Relaxed structures from a DFT study of interstitial H at the threading edge (a-type) dislocation in SiC (P63mc)

They can include metastable forms and reference structures, such as a clean host or a free molecule. Learned potentials proposed many of the starting structures, and made any amorphous part.

The defect in the dipole's cell (C240HSi240, charge +3, net moment 2 μB), relaxed in r2SCAN:
481
Lattice="13.9724 -16.1839 0.0157 16.7774 16.1839 -0.0009 0 0 10.0766" pbc="T T T"
Si 3.013 -3.277 0.003
Si 4.815 -0.771 0.049
Si 4.06 2.12 0.011
Si 7.641 2.114 0.021
Si 9.008 4.926 0.003
Si 7.102 -0.801 0.072
C 5.962 -3.487 1.848
C 22.639 2.499 1.845
C 14.863 -13.967 1.902
C 10.441 -11.256 1.89
C 13.507 -11.276 1.899
C 16.638 -11.306 1.91
C 9.006 -8.602 1.883
C 12.043 -8.609 1.893
C 15.12 -8.587 1.901
C 18.238 -8.552 1.908
C 21.334 -8.523 1.911
C 7.485 -6.026 1.876
C 10.502 -5.969 1.887
C 13.525 -5.906 1.896
C 16.612 -5.844 1.899
C 19.76 -5.703 1.913
C 22.902 -5.745 1.903
C 8.898 -3.375 1.884
C 3.037 -3.274 1.888
C 11.834 -3.225 1.896
C 14.866 -3.165 1.898
C 17.993 -3.051 1.903
C 24.636 -3.073 1.905
C 21.394 -2.903 1.884
C 4.726 -0.665 1.916
C 7.268 -0.737 1.917
C 1.889 -0.488 1.869
C 9.955 -0.526 1.874
C 12.908 -0.449 1.885
C 15.913 -0.393 1.887
C 26.566 -0.412 1.897
C 29.627 -0.443 1.896
C 23.482 -0.306 1.888
C 18.819 -0.146 1.863
C 4.121 2.104 1.9
C 7.503 2.069 1.906
C 10.766 2.221 1.895
C 28.535 2.248 1.893
C 13.864 2.299 1.885
C 25.514 2.301 1.883
C 16.833 2.398 1.867
C 19.723 2.557 1.85
C 5.824 4.829 1.895
C 8.976 4.898 1.903
C 12.1 4.98 1.893
C 15.154 5.036 1.884
C 24.216 5.027 1.875
C 18.154 5.098 1.875
C 21.187 5.119 1.881
C 22.729 7.633 1.878
C 10.471 7.682 1.894
C 13.566 7.699 1.889
C 16.616 7.711 1.884
C 19.656 7.679 1.88
C 21.206 10.201 1.875
C 18.186 10.322 1.884
C 12.065 10.389 1.889
C 15.148 10.374 1.886
C 16.835 13.028 1.887
C 13.783 13.062 1.888
H 19.758 -0.406 2.386
Si 13.234 -14.858 2.53
Si 11.937 -12.162 2.527
Si 15.031 -12.18 2.527
Si 10.509 -9.497 2.526
Si 13.572 -9.496 2.528
Si 16.675 -9.487 2.529
Si 19.792 -9.495 2.529
Si 9.005 -6.871 2.525
Si 5.95 -6.836 2.524
Si 12.029 -6.844 2.526
Si 15.09 -6.79 2.527
Si 18.211 -6.704 2.529
Si 21.325 -6.666 2.533
Si 4.452 -4.273 2.52
Si 7.454 -4.321 2.521
Si 10.415 -4.227 2.526
Si 13.396 -4.127 2.526
Si 16.488 -4.048 2.526
Si 26.163 -4.012 2.535
Si 23.002 -3.943 2.541
Si 19.707 -3.835 2.544
Si 5.982 -1.821 2.539
Si 8.694 -1.66 2.541
Si 3.221 -1.53 2.543
Si 11.524 -1.454 2.525
Si 14.498 -1.384 2.512
Si 28.039 -1.352 2.533
Si 17.534 -1.284 2.497
Si 24.976 -1.308 2.538
Si 5.728 1.005 2.474
Si 9.268 1.208 2.509
Si 2.393 1.266 2.509
Si 12.415 1.33 2.515
Si 15.441 1.394 2.51
Si 26.955 1.36 2.529
Si 23.971 1.455 2.535
Si 18.351 1.56 2.5
Si 4.218 3.926 2.505
Si 7.42 3.912 2.504
Si 10.588 4.031 2.514
Si 13.673 4.095 2.517
Si 25.671 4.072 2.524
Si 16.686 4.166 2.514
Si 22.687 4.249 2.527
Si 19.675 4.295 2.527
Si 8.929 6.736 2.518
Si 12.036 6.785 2.519
Si 15.101 6.812 2.52
Si 18.131 6.839 2.522
Si 21.186 6.84 2.525
Si 24.245 6.762 2.523
Si 19.669 9.403 2.523
Si 10.49 9.499 2.519
Si 13.596 9.483 2.519
Si 16.647 9.466 2.521
Si 15.274 12.142 2.52
Si 18.278 12.068 2.524
Si 17.094 14.795 2.519
Si 22.066 -1.299 2.623
Si 21.172 1.916 2.642
C 5.956 -1.875 4.335
C 13.279 -14.867 4.428
C 11.955 -12.172 4.422
C 15.048 -12.186 4.426
C 10.513 -9.506 4.416
C 13.579 -9.501 4.423
C 16.682 -9.49 4.43
C 19.795 -9.511 4.437
C 9.003 -6.88 4.407
C 12.026 -6.853 4.417
C 5.947 -6.843 4.403
C 15.088 -6.793 4.426
C 18.215 -6.706 4.436
C 21.328 -6.672 4.439
C 4.448 -4.291 4.389
C 7.453 -4.337 4.393
C 10.406 -4.242 4.406
C 13.376 -4.137 4.419
C 16.476 -4.047 4.43
C 26.176 -4.014 4.434
C 22.983 -3.925 4.449
C 19.723 -3.811 4.445
C 8.726 -1.695 4.401
C 3.25 -1.535 4.405
C 11.494 -1.467 4.412
C 14.464 -1.404 4.409
C 28.086 -1.361 4.425
C 17.549 -1.319 4.387
C 25.011 -1.307 4.423
C 22.009 -1.25 4.402
C 5.681 1.049 4.419
C 9.249 1.186 4.424
C 2.427 1.258 4.419
C 12.371 1.313 4.42
C 26.997 1.346 4.421
C 15.397 1.383 4.415
C 24.004 1.426 4.414
C 18.31 1.555 4.405
C 21.158 1.682 4.378
C 4.224 3.926 4.414
C 7.413 3.879 4.417
C 10.575 4.015 4.417
C 13.656 4.079 4.416
C 25.678 4.058 4.417
C 16.675 4.152 4.411
C 22.681 4.206 4.404
C 19.67 4.25 4.404
C 8.924 6.72 4.421
C 24.242 6.75 4.407
C 12.031 6.774 4.418
C 15.098 6.8 4.413
C 18.128 6.823 4.405
C 21.182 6.823 4.401
C 19.668 9.392 4.4
C 10.487 9.495 4.423
C 13.601 9.476 4.416
C 16.654 9.457 4.408
C 15.297 12.133 4.411
C 18.297 12.06 4.401
C 17.139 14.785 4.411
Si 10.457 -11.263 5.048
Si 13.522 -11.282 5.047
Si 16.643 -11.312 5.044
Si 9.008 -8.61 5.046
Si 12.046 -8.618 5.046
Si 15.12 -8.596 5.046
Si 18.237 -8.569 5.049
Si 7.482 -6.043 5.046
Si 10.495 -5.987 5.046
Si 13.514 -5.921 5.046
Si 16.602 -5.857 5.049
Si 19.759 -5.737 5.05
Si 3.054 -3.293 5.039
Si 11.808 -3.246 5.045
Si 14.833 -3.184 5.044
Si 4.792 -0.694 5.008
Si 12.861 -0.463 5.048
Si 23.569 -0.315 5.049
Si 7.501 2.034 5.044
Si 4.116 2.118 5.03
Si 10.739 2.22 5.043
Si 13.818 2.296 5.045
Si 5.822 4.814 5.035
Si 8.967 4.876 5.031
Si 12.086 4.972 5.037
Si 15.137 5.033 5.042
Si 24.22 5.019 5.048
Si 18.148 5.095 5.047
Si 21.186 5.106 5.039
Si 22.725 7.626 5.043
Si 10.471 7.667 5.037
Si 13.566 7.693 5.039
Si 16.616 7.706 5.04
Si 19.655 7.673 5.041
Si 21.202 10.187 5.043
Si 18.194 10.314 5.039
Si 12.078 10.381 5.04
Si 15.161 10.366 5.039
Si 16.864 13.017 5.038
Si 13.819 13.054 5.037
Si 14.892 -13.968 5.051
Si 21.333 -8.544 5.051
Si 22.909 -5.766 5.059
Si 5.955 -3.535 5.057
Si 8.886 -3.425 5.054
Si 17.976 -3.08 5.052
Si 24.672 -3.078 5.056
Si 21.408 -2.941 5.083
Si 7.249 -0.983 5.101
Si 1.929 -0.5 5.058
Si 9.936 -0.55 5.063
Si 29.681 -0.452 5.055
Si 15.809 -0.372 5.055
Si 26.637 -0.419 5.051
Si 18.559 -0.077 5.145
Si 28.574 2.242 5.051
Si 25.555 2.295 5.053
Si 16.779 2.413 5.059
Si 19.722 2.527 5.065
Si 22.643 2.465 5.056
C 14.879 -13.966 6.944
C 13.513 -11.271 6.936
C 16.635 -11.303 6.939
C 10.449 -11.25 6.932
C 9.01 -8.584 6.924
C 12.044 -8.598 6.932
C 15.119 -8.585 6.939
C 18.237 -8.568 6.947
C 21.335 -8.538 6.949
C 7.486 -6.004 6.918
C 10.494 -5.949 6.926
C 13.519 -5.898 6.934
C 16.61 -5.846 6.944
C 19.752 -5.732 6.948
C 5.954 -3.503 6.911
C 8.867 -3.351 6.915
C 3.045 -3.285 6.905
C 11.807 -3.218 6.926
C 14.849 -3.163 6.932
C 17.992 -3.069 6.942
C 24.611 -3.062 6.948
C 5.132 -0.784 6.877
C 6.764 -0.805 6.894
C 2.049 -0.509 6.937
C 9.789 -0.544 6.937
C 12.847 -0.463 6.931
C 29.697 -0.452 6.941
C 15.883 -0.406 6.929
C 26.62 -0.419 6.939
C 18.926 -0.312 6.9
C 23.57 -0.333 6.919
C 4.117 2.119 6.929
C 7.582 2.099 6.937
C 10.786 2.237 6.936
C 28.557 2.247 6.938
C 13.864 2.299 6.934
C 25.533 2.301 6.934
C 16.856 2.37 6.936
C 22.638 2.539 6.906
C 19.743 2.567 6.913
C 5.833 4.806 6.935
C 8.993 4.91 6.926
C 12.106 4.991 6.929
C 15.162 5.035 6.927
C 24.215 5.05 6.923
C 18.161 5.111 6.921
C 21.186 5.164 6.904
C 10.471 7.69 6.932
C 13.57 7.707 6.928
C 16.618 7.721 6.922
C 19.652 7.702 6.915
C 22.728 7.662 6.917
C 21.201 10.216 6.915
C 18.188 10.332 6.917
C 12.061 10.4 6.932
C 15.154 10.383 6.925
C 16.858 13.03 6.92
C 13.793 13.065 6.925
C 22.884 -5.727 6.955
C 21.311 -2.865 6.968
Si 4.579 -2.496 7.544
Si 22.34 0.84 7.545
Si 20.117 0.886 7.55
Si 16.53 -13.104 7.572
Si 13.37 -13.046 7.57
Si 11.999 -10.369 7.567
Si 15.088 -10.387 7.567
Si 18.231 -10.424 7.57
Si 8.976 -10.316 7.566
Si 7.494 -7.719 7.564
Si 10.526 -7.706 7.565
Si 13.569 -7.691 7.566
Si 16.661 -7.67 7.568
Si 19.777 -7.607 7.57
Si 22.879 -7.584 7.573
Si 5.96 -5.189 7.565
Si 8.963 -5.1 7.568
Si 11.964 -5.006 7.563
Si 15.017 -4.967 7.564
Si 18.127 -4.891 7.565
Si 24.499 -4.864 7.569
Si 21.312 -4.777 7.573
Si 7.341 -2.546 7.565
Si 10.239 -2.328 7.562
Si 13.243 -2.255 7.561
Si 16.313 -2.202 7.562
Si 26.274 -2.191 7.568
Si 19.503 -2.086 7.556
Si 23.093 -2.081 7.567
Si 3.759 0.347 7.565
Si 8.078 0.349 7.58
Si 0.575 0.448 7.56
Si 11.213 0.461 7.566
Si 14.258 0.524 7.569
Si 25.184 0.54 7.569
Si 28.231 0.481 7.571
Si 17.247 0.618 7.585
Si 5.84 2.938 7.571
Si 9.119 3.105 7.56
Si 12.266 3.203 7.563
Si 27.091 3.174 7.569
Si 15.303 3.268 7.569
Si 24.146 3.323 7.563
Si 18.25 3.388 7.567
Si 21.202 3.477 7.553
Si 7.388 5.784 7.556
Si 10.518 5.87 7.557
Si 13.611 5.924 7.56
Si 16.642 5.975 7.561
Si 19.663 5.991 7.562
Si 22.723 5.952 7.563
Si 21.194 8.505 7.561
Si 12.025 8.601 7.557
Si 15.102 8.613 7.559
Si 18.147 8.59 7.559
Si 19.733 11.153 7.558
Si 13.644 11.286 7.556
Si 16.711 11.261 7.557
Si 18.43 13.901 7.555
Si 15.394 13.96 7.554
C 8.962 -10.313 9.447
C 7.496 -7.704 9.443
C 5.964 -5.157 9.436
C 4.527 -2.479 9.428
C 7.399 -2.505 9.432
C 3.576 0.375 9.433
C 8.277 0.387 9.435
C 0.478 0.46 9.445
C 11.324 0.482 9.448
C 22.042 0.846 9.437
C 20.402 0.874 9.444
C 15.353 3.274 9.449
C 24.109 3.321 9.432
C 18.293 3.381 9.432
C 21.203 3.519 9.42
C 16.657 5.975 9.446
C 19.667 6.003 9.44
C 22.725 5.965 9.44
C 21.199 8.515 9.442
C 18.144 8.596 9.446
C 19.721 11.162 9.447
C 18.384 13.914 9.446
C 15.346 13.968 9.449
C 16.503 -13.096 9.475
C 13.332 -13.039 9.464
C 11.984 -10.362 9.458
C 15.078 -10.379 9.468
C 18.233 -10.421 9.476
C 10.527 -7.697 9.453
C 13.57 -7.678 9.462
C 16.666 -7.659 9.469
C 19.777 -7.587 9.477
C 22.88 -7.572 9.476
C 8.979 -5.08 9.45
C 11.98 -4.985 9.458
C 15.036 -4.948 9.462
C 18.142 -4.87 9.468
C 24.484 -4.854 9.47
C 21.314 -4.762 9.477
C 10.289 -2.299 9.452
C 13.296 -2.233 9.458
C 16.367 -2.179 9.463
C 26.222 -2.185 9.468
C 19.556 -2.057 9.478
C 23.037 -2.082 9.469
C 14.364 0.535 9.455
C 25.047 0.548 9.462
C 28.143 0.488 9.463
C 17.419 0.605 9.451
C 5.848 2.895 9.469
C 9.152 3.119 9.467
C 12.31 3.215 9.458
C 27.049 3.182 9.454
C 7.391 5.79 9.463
C 10.531 5.881 9.461
C 13.627 5.931 9.453
C 12.024 8.609 9.455
C 15.102 8.619 9.45
C 13.626 11.295 9.452
C 16.696 11.272 9.45
Si 22.58 2.532 10.05
Si 14.83 -13.959 10.088
Si 13.493 -11.263 10.086
Si 16.618 -11.296 10.089
Si 10.431 -11.239 10.083
Si 9.004 -8.576 10.082
Si 12.04 -8.591 10.083
Si 15.114 -8.578 10.085
Si 18.234 -8.563 10.087
Si 21.334 -8.529 10.089
Si 7.487 -5.985 10.081
Si 10.504 -5.943 10.082
Si 13.528 -5.888 10.082
Si 16.617 -5.838 10.081
Si 19.751 -5.733 10.087
Si 22.89 -5.73 10.079
Si 5.955 -3.442 10.058
Si 8.901 -3.336 10.08
Si 11.842 -3.2 10.082
Si 14.88 -3.15 10.08
Si 18.018 -3.057 10.077
Si 24.594 -3.054 10.079
Si 21.329 -2.902 10.055
Si 1.922 -0.495 10.059
Si 9.92 -0.516 10.064
Si 12.929 -0.444 10.075
Si 15.977 -0.39 10.076
Si 26.525 -0.406 10.083
Si 29.616 -0.442 10.085
Si 19.105 -0.261 10.084
Si 23.369 -0.294 10.074
Si 10.836 2.252 10.079
Si 13.916 2.315 10.076
Si 25.483 2.315 10.078
Si 28.508 2.256 10.085
Si 16.914 2.387 10.066
Si 19.818 2.562 10.052
Si 5.832 4.811 10.073
Si 12.126 5.005 10.077
Si 15.181 5.05 10.076
Si 18.184 5.118 10.074
Si 24.2 5.052 10.074
Si 21.192 5.188 10.083
Si 10.479 7.698 10.074
Si 13.575 7.717 10.076
Si 16.622 7.728 10.077
Si 19.656 7.718 10.08
Si 22.733 7.675 10.079
Si 21.205 10.236 10.078
Si 18.178 10.338 10.078
Si 12.057 10.406 10.072
Si 15.144 10.391 10.075
Si 16.822 13.042 10.076
Si 13.763 13.075 10.073

The defect in the dipole's cell (C240HSi240, charge +3), relaxed in r2SCAN:
481
Lattice="13.9724 -16.1839 0.0157 16.7774 16.1839 -0.0009 0 0 10.0766" pbc="T T T"
Si 21.331 -8.541 0.014
Si 19.754 -5.743 0.013
Si 3.013 -3.262 0.004
Si 11.861 -3.207 0.008
Si 9.959 -0.532 0.007
Si 12.966 -0.451 0.007
Si 16.014 -0.39 0.009
Si 19.159 -0.262 0.036
Si 7.631 2.071 0.017
Si 10.844 2.24 0.005
Si 13.925 2.314 0.005
Si 8.999 4.906 0.006
Si 12.123 5 0.004
Si 10.473 7.687 0
Si 4.822 -0.753 0.06
C 5.972 -3.464 1.842
C 7.391 -1.005 1.788
C 14.822 -13.955 1.901
C 10.422 -11.254 1.888
C 13.488 -11.272 1.898
C 16.612 -11.293 1.91
C 8.995 -8.602 1.88
C 12.038 -8.612 1.891
C 15.113 -8.583 1.902
C 18.235 -8.563 1.911
C 21.33 -8.54 1.913
C 7.485 -6.015 1.87
C 10.513 -5.983 1.882
C 13.534 -5.906 1.896
C 16.623 -5.846 1.902
C 19.765 -5.718 1.914
C 22.897 -5.748 1.906
C 8.938 -3.414 1.87
C 3.043 -3.238 1.887
C 11.865 -3.228 1.898
C 14.897 -3.167 1.902
C 18.025 -3.056 1.907
C 24.622 -3.078 1.902
C 21.386 -2.913 1.887
C 4.733 -0.617 1.932
C 1.856 -0.48 1.874
C 10.059 -0.539 1.898
C 12.987 -0.456 1.893
C 15.987 -0.386 1.898
C 26.538 -0.413 1.898
C 29.599 -0.441 1.898
C 23.452 -0.31 1.893
C 18.896 -0.114 1.87
C 7.47 1.956 1.907
C 4.035 2.147 1.895
C 10.774 2.213 1.897
C 13.875 2.301 1.889
C 25.489 2.303 1.881
C 28.507 2.251 1.892
C 16.838 2.41 1.873
C 22.586 2.466 1.856
C 19.721 2.582 1.858
C 5.811 4.803 1.899
C 8.959 4.858 1.906
C 12.095 4.974 1.897
C 15.152 5.044 1.887
C 24.189 5.017 1.873
C 18.151 5.113 1.876
C 21.178 5.132 1.876
C 22.723 7.645 1.874
C 10.462 7.667 1.896
C 13.561 7.7 1.89
C 16.612 7.724 1.883
C 19.653 7.696 1.878
C 21.207 10.223 1.87
C 18.186 10.342 1.882
C 12.057 10.385 1.889
C 15.142 10.38 1.886
C 16.827 13.037 1.886
C 13.771 13.063 1.887
Si 13.201 -14.856 2.53
Si 11.916 -12.16 2.526
Si 15.005 -12.174 2.529
Si 10.499 -9.495 2.524
Si 13.563 -9.494 2.528
Si 16.663 -9.481 2.531
Si 19.788 -9.509 2.532
Si 9.003 -6.868 2.52
Si 5.949 -6.822 2.518
Si 12.037 -6.85 2.525
Si 15.095 -6.788 2.528
Si 18.216 -6.713 2.531
Si 21.327 -6.678 2.533
Si 7.465 -4.305 2.512
Si 4.454 -4.244 2.512
Si 10.451 -4.245 2.52
Si 13.421 -4.126 2.527
Si 16.511 -4.046 2.529
Si 26.151 -4.012 2.532
Si 22.982 -3.928 2.532
Si 19.723 -3.847 2.539
Si 5.982 -1.767 2.518
Si 8.826 -1.7 2.525
Si 3.219 -1.473 2.538
Si 11.597 -1.445 2.53
Si 14.564 -1.386 2.52
Si 17.647 -1.286 2.516
Si 24.936 -1.311 2.532
Si 28.015 -1.349 2.531
Si 5.511 1.098 2.512
Si 9.312 1.169 2.524
Si 2.329 1.276 2.514
Si 12.437 1.318 2.52
Si 15.459 1.397 2.515
Si 23.946 1.449 2.526
Si 26.929 1.358 2.526
Si 18.367 1.564 2.5
Si 7.4 3.863 2.515
Si 4.178 3.95 2.512
Si 10.587 4.017 2.518
Si 13.675 4.097 2.519
Si 25.65 4.072 2.521
Si 16.688 4.177 2.514
Si 22.652 4.227 2.519
Si 19.674 4.303 2.52
Si 8.919 6.715 2.521
Si 12.032 6.78 2.521
Si 15.099 6.82 2.52
Si 24.23 6.76 2.519
Si 18.128 6.853 2.52
Si 21.181 6.852 2.521
Si 19.669 9.423 2.519
Si 10.481 9.493 2.518
Si 13.591 9.486 2.519
Si 16.646 9.48 2.52
Si 15.267 12.149 2.519
Si 18.281 12.093 2.522
Si 17.074 14.808 2.517
Si 21.874 -1.189 2.575
Si 21.111 1.721 2.571
C 5.976 -1.835 4.325
C 13.255 -14.863 4.427
C 11.938 -12.169 4.421
C 15.029 -12.181 4.427
C 10.505 -9.504 4.414
C 13.573 -9.501 4.423
C 16.673 -9.487 4.432
C 19.79 -9.522 4.44
C 9.004 -6.876 4.403
C 12.034 -6.857 4.415
C 5.945 -6.83 4.398
C 15.092 -6.794 4.427
C 18.219 -6.716 4.437
C 21.328 -6.685 4.44
C 4.451 -4.269 4.381
C 7.462 -4.326 4.386
C 10.433 -4.253 4.401
C 13.397 -4.14 4.421
C 16.494 -4.052 4.433
C 26.17 -4.018 4.433
C 22.983 -3.93 4.444
C 19.731 -3.826 4.445
C 8.78 -1.718 4.395
C 3.256 -1.506 4.41
C 11.535 -1.475 4.418
C 14.494 -1.41 4.414
C 28.072 -1.36 4.424
C 17.569 -1.33 4.397
C 22.013 -1.283 4.386
C 25.001 -1.317 4.418
C 5.594 1.093 4.431
C 9.257 1.167 4.432
C 2.392 1.272 4.421
C 12.379 1.305 4.425
C 26.976 1.346 4.419
C 15.402 1.383 4.419
C 23.978 1.422 4.411
C 18.311 1.562 4.411
C 21.133 1.657 4.406
C 4.196 3.939 4.419
C 7.4 3.856 4.422
C 10.573 4.003 4.421
C 13.656 4.079 4.419
C 25.66 4.058 4.414
C 16.674 4.16 4.412
C 22.662 4.21 4.395
C 19.665 4.269 4.397
C 8.919 6.704 4.423
C 12.028 6.769 4.42
C 15.096 6.805 4.414
C 18.125 6.837 4.403
C 21.176 6.837 4.397
C 24.233 6.754 4.403
C 19.668 9.409 4.396
C 10.483 9.487 4.423
C 13.598 9.477 4.416
C 16.653 9.469 4.407
C 15.292 12.139 4.41
C 18.298 12.078 4.4
C 17.128 14.795 4.412
H 21.102 0.634 4.789
Si 10.441 -11.261 5.046
Si 13.505 -11.279 5.047
Si 16.622 -11.303 5.047
Si 9 -8.607 5.041
Si 12.041 -8.62 5.045
Si 15.114 -8.595 5.048
Si 7.482 -6.034 5.038
Si 10.505 -5.994 5.043
Si 13.522 -5.923 5.046
Si 5.96 -3.517 5.037
Si 8.916 -3.446 5.045
Si 3.056 -3.268 5.033
Si 11.832 -3.253 5.046
Si 14.855 -3.189 5.049
Si 4.805 -0.671 5.011
Si 26.625 -0.419 5.05
Si 23.574 -0.328 5.047
Si 4.069 2.137 5.043
Si 28.552 2.244 5.05
Si 13.822 2.296 5.05
Si 22.637 2.493 5.049
Si 5.807 4.806 5.038
Si 8.962 4.86 5.034
Si 12.084 4.967 5.04
Si 15.136 5.038 5.043
Si 24.203 5.024 5.041
Si 18.144 5.111 5.044
Si 21.178 5.123 5.036
Si 22.72 7.638 5.038
Si 10.466 7.658 5.039
Si 13.563 7.694 5.04
Si 16.613 7.718 5.039
Si 19.651 7.69 5.038
Si 21.201 10.206 5.037
Si 18.193 10.33 5.036
Si 12.074 10.377 5.039
Si 15.157 10.372 5.038
Si 16.859 13.027 5.037
Si 13.811 13.055 5.036
Si 14.863 -13.963 5.052
Si 18.233 -8.576 5.051
Si 21.33 -8.556 5.053
Si 16.609 -5.862 5.051
Si 22.907 -5.773 5.057
Si 19.762 -5.748 5.051
Si 17.994 -3.09 5.059
Si 24.666 -3.086 5.054
Si 21.41 -2.962 5.081
Si 7.307 -1.077 5.13
Si 9.975 -0.566 5.066
Si 1.92 -0.494 5.059
Si 12.891 -0.469 5.055
Si 15.824 -0.371 5.061
Si 29.667 -0.449 5.055
Si 7.475 2.016 5.051
Si 10.742 2.21 5.05
Si 25.534 2.293 5.051
Si 16.778 2.42 5.062
Si 19.7 2.573 5.065
Si 18.533 -0.07 5.162
C 14.859 -13.962 6.945
C 13.499 -11.27 6.936
C 16.62 -11.302 6.941
C 10.435 -11.249 6.93
C 9.004 -8.581 6.92
C 12.04 -8.6 6.931
C 15.114 -8.585 6.94
C 18.233 -8.576 6.949
C 7.486 -6 6.911
C 10.501 -5.954 6.922
C 13.524 -5.9 6.935
C 16.616 -5.85 6.946
C 19.753 -5.742 6.949
C 5.954 -3.498 6.894
C 8.886 -3.362 6.904
C 3.048 -3.27 6.903
C 11.822 -3.224 6.928
C 14.865 -3.166 6.937
C 18.005 -3.072 6.948
C 24.605 -3.065 6.947
C 5.145 -0.776 6.877
C 6.783 -0.81 6.892
C 9.812 -0.555 6.937
C 2.043 -0.502 6.94
C 12.869 -0.467 6.938
C 15.902 -0.406 6.935
C 26.607 -0.419 6.937
C 29.685 -0.449 6.942
C 18.939 -0.309 6.902
C 23.56 -0.336 6.916
C 4.092 2.125 6.939
C 7.577 2.085 6.941
C 10.789 2.227 6.944
C 28.539 2.248 6.937
C 13.868 2.298 6.939
C 25.517 2.301 6.933
C 16.856 2.377 6.94
C 22.626 2.544 6.9
C 19.737 2.579 6.912
C 5.824 4.795 6.938
C 8.987 4.896 6.93
C 12.104 4.986 6.932
C 15.16 5.039 6.929
C 18.157 5.121 6.919
C 24.202 5.053 6.918
C 21.179 5.174 6.901
C 10.466 7.681 6.933
C 13.566 7.707 6.929
C 16.615 7.731 6.921
C 19.647 7.714 6.912
C 22.722 7.671 6.912
C 21.198 10.227 6.909
C 18.186 10.344 6.915
C 12.056 10.396 6.932
C 15.149 10.387 6.924
C 16.854 13.037 6.919
C 13.785 13.066 6.924
C 21.331 -8.55 6.951
C 22.881 -5.735 6.954
C 21.312 -2.871 6.967
Si 7.354 -2.571 7.548
Si 4.585 -2.485 7.543
Si 22.338 0.844 7.546
Si 16.505 -13.101 7.575
Si 13.351 -13.045 7.57
Si 11.987 -10.369 7.566
Si 15.075 -10.386 7.568
Si 18.221 -10.43 7.572
Si 8.964 -10.314 7.563
Si 7.49 -7.714 7.559
Si 10.523 -7.71 7.563
Si 13.565 -7.692 7.566
Si 16.659 -7.674 7.57
Si 19.774 -7.616 7.572
Si 22.875 -7.592 7.575
Si 5.959 -5.183 7.556
Si 8.97 -5.109 7.561
Si 11.971 -5.011 7.564
Si 15.025 -4.971 7.567
Si 18.134 -4.896 7.569
Si 24.494 -4.868 7.569
Si 21.313 -4.786 7.575
Si 10.255 -2.337 7.562
Si 13.26 -2.261 7.565
Si 16.329 -2.205 7.568
Si 26.266 -2.193 7.568
Si 19.515 -2.087 7.56
Si 23.087 -2.086 7.568
Si 3.755 0.349 7.567
Si 8.106 0.339 7.57
Si 0.563 0.451 7.561
Si 11.233 0.452 7.573
Si 14.277 0.524 7.577
Si 25.173 0.54 7.57
Si 28.217 0.482 7.571
Si 17.257 0.627 7.594
Si 20.114 0.901 7.558
Si 5.826 2.929 7.574
Si 9.115 3.091 7.565
Si 12.268 3.199 7.568
Si 27.074 3.175 7.568
Si 15.303 3.273 7.573
Si 24.134 3.327 7.562
Si 18.245 3.401 7.57
Si 21.195 3.488 7.555
Si 7.382 5.772 7.559
Si 10.513 5.861 7.56
Si 13.607 5.925 7.562
Si 16.637 5.984 7.562
Si 19.657 6.003 7.56
Si 22.715 5.961 7.559
Si 21.189 8.516 7.557
Si 12.019 8.597 7.559
Si 15.097 8.618 7.559
Si 18.143 8.602 7.557
Si 19.731 11.167 7.554
Si 13.638 11.287 7.556
Si 16.707 11.269 7.555
Si 18.427 13.908 7.555
Si 15.387 13.963 7.554
C 8.949 -10.311 9.444
C 7.491 -7.7 9.438
C 10.523 -7.701 9.449
C 5.963 -5.152 9.428
C 8.987 -5.091 9.441
C 4.531 -2.465 9.432
C 7.412 -2.54 9.4
C 3.571 0.378 9.437
C 8.305 0.369 9.423
C 20.407 0.893 9.437
C 22.041 0.852 9.431
C 24.094 3.323 9.433
C 18.29 3.394 9.434
C 21.197 3.528 9.42
C 16.652 5.984 9.446
C 19.661 6.015 9.438
C 22.717 5.974 9.436
C 21.194 8.526 9.438
C 18.14 8.608 9.444
C 19.719 11.176 9.445
C 16.69 11.278 9.449
C 18.379 13.921 9.446
C 15.336 13.971 9.449
C 14.437 -15.72 9.461
C 16.476 -13.091 9.475
C 13.311 -13.036 9.463
C 11.971 -10.362 9.457
C 15.064 -10.377 9.469
C 18.224 -10.431 9.479
C 13.566 -7.679 9.462
C 16.665 -7.663 9.471
C 19.775 -7.599 9.479
C 22.874 -7.582 9.478
C 11.987 -4.99 9.458
C 15.044 -4.951 9.465
C 18.149 -4.873 9.471
C 24.477 -4.858 9.469
C 21.314 -4.772 9.478
C 10.305 -2.309 9.453
C 13.315 -2.24 9.461
C 16.387 -2.181 9.468
C 26.212 -2.186 9.467
C 19.574 -2.056 9.481
C 23.03 -2.084 9.47
C 11.35 0.473 9.455
C 14.392 0.534 9.461
C 25.033 0.548 9.462
C 28.127 0.489 9.463
C 17.44 0.613 9.458
C 5.832 2.88 9.474
C 9.144 3.097 9.477
C 12.313 3.21 9.463
C 27.031 3.183 9.453
C 15.356 3.28 9.452
C 7.383 5.774 9.467
C 10.522 5.868 9.465
C 13.622 5.931 9.455
C 12.015 8.604 9.457
C 15.094 8.623 9.451
C 13.618 11.295 9.452
Si 14.803 -13.956 10.088
Si 13.477 -11.262 10.086
Si 16.6 -11.293 10.09
Si 10.416 -11.238 10.081
Si 8.997 -8.575 10.078
Si 12.034 -8.593 10.082
Si 15.108 -8.578 10.086
Si 18.231 -8.571 10.089
Si 7.487 -5.981 10.075
Si 10.51 -5.951 10.078
Si 13.534 -5.89 10.083
Si 16.623 -5.841 10.084
Si 22.887 -5.738 10.082
Si 5.956 -3.439 10.053
Si 8.918 -3.353 10.07
Si 14.9 -3.153 10.084
Si 18.036 -3.056 10.081
Si 24.586 -3.056 10.08
Si 21.328 -2.911 10.061
Si 7.12 -0.835 10.076
Si 1.906 -0.491 10.067
Si 26.51 -0.407 10.085
Si 29.599 -0.44 10.088
Si 23.357 -0.295 10.08
Si 4.027 2.126 10.076
Si 25.466 2.315 10.077
Si 28.488 2.257 10.084
Si 16.918 2.394 10.073
Si 22.568 2.533 10.057
Si 19.811 2.575 10.061
Si 5.823 4.797 10.075
Si 15.179 5.056 10.078
Si 18.179 5.131 10.076
Si 24.186 5.055 10.073
Si 21.184 5.198 10.08
Si 13.569 7.717 10.077
Si 16.618 7.738 10.077
Si 19.651 7.73 10.077
Si 22.727 7.683 10.075
Si 21.202 10.247 10.073
Si 12.05 10.404 10.072
Si 15.138 10.396 10.075
Si 18.175 10.351 10.077
Si 16.816 13.048 10.076
Si 13.754 13.076 10.073
